Relaxed structures from a DFT study of the gas-phase reaction Si(CH3)3(NHSi(CH3)3) + Si(O)(OSiH3)2 → Si(CH3)3(NHSi(OSiH3)2(OSi(CH3)3)); second reactant: a molecular model of a silanone, surface modeled: silica

They can include metastable forms and fragments. Learned potentials proposed many of the starting structures.

A free molecule (6 C, 25 H, 1 N, 3 O and 5 Si atoms, singlet), relaxed in ωB97X-D3(BJ):
40
pbc="F F F"
C -2.288 -0.032 -1.735
H -1.998 -0.831 -1.035
H -2.037 -0.365 -2.754
H -3.382 0.095 -1.676
Si -1.41 1.562 -1.315
C -1.844 2.881 -2.569
H -2.929 3.072 -2.57
H -1.338 3.834 -2.341
H -1.558 2.576 -3.588
C -1.91 2.119 0.397
H -3.001 2.263 0.46
H -1.424 3.071 0.66
H -1.62 1.369 1.148
N 0.323 1.353 -1.412
H 0.8 1.943 -2.078
Si 1.275 0.287 -0.497
O 2.419 1.054 0.379
Si 2.325 2.319 1.419
H 1.027 2.307 2.145
H 2.449 3.602 0.68
H 3.435 2.205 2.396
O 2.105 -0.77 -1.425
Si 1.622 -1.718 -2.673
H 2.52 -2.897 -2.738
H 1.703 -0.965 -3.952
H 0.222 -2.176 -2.474
O 0.245 -0.498 0.476
Si 0.313 -1.689 1.626
C 0.95 -3.25 0.829
H 0.302 -3.558 -0.008
H 1.968 -3.1 0.435
H 0.985 -4.079 1.553
C -1.426 -1.914 2.254
H -1.807 -0.979 2.695
H -1.47 -2.697 3.027
H -2.104 -2.204 1.436
C 1.458 -1.135 2.99
H 2.475 -0.963 2.602
H 1.522 -1.893 3.787
H 1.103 -0.196 3.443

The reactants' complex (6 C, 25 H, 1 N, 3 O and 5 Si atoms, singlet), relaxed in ωB97X-D3(BJ):
40
pbc="F F F"
C -2.273 -0.061 -1.454
H -2.746 -0.845 -0.847
H -3.074 0.482 -1.981
H -1.631 -0.535 -2.21
Si -1.309 1.167 -0.447
C -0.554 2.492 -1.505
H 0.04 3.196 -0.904
H 0.094 2.083 -2.289
H -1.375 3.055 -1.98
C -2.381 2.016 0.827
H -1.773 2.596 1.54
H -3.033 2.734 0.303
H -3.023 1.333 1.396
N 0.01 0.293 0.473
H 0.313 0.954 1.192
Si -0.362 -1.262 1.4
C 0.851 -1.345 2.8
H 0.633 -2.229 3.422
H 1.871 -1.423 2.396
H 0.778 -0.458 3.451
C -2.074 -1.108 2.142
H -2.885 -1.034 1.404
H -2.151 -0.259 2.838
H -2.248 -2.026 2.728
C -0.315 -2.69 0.221
H 0.725 -2.9 -0.064
H -0.903 -2.5 -0.688
H -0.742 -3.576 0.718
O 2.432 -1.105 0.154
Si 1.595 0.006 -0.496
O 0.969 -0.257 -1.993
Si 1.485 -1.363 -3.1
H 2.927 -1.186 -3.399
H 1.232 -2.749 -2.638
H 0.693 -1.121 -4.336
O 2.212 1.533 -0.47
Si 3.674 1.91 0.197
H 3.864 3.371 -0.002
H 3.669 1.631 1.657
H 4.785 1.18 -0.456
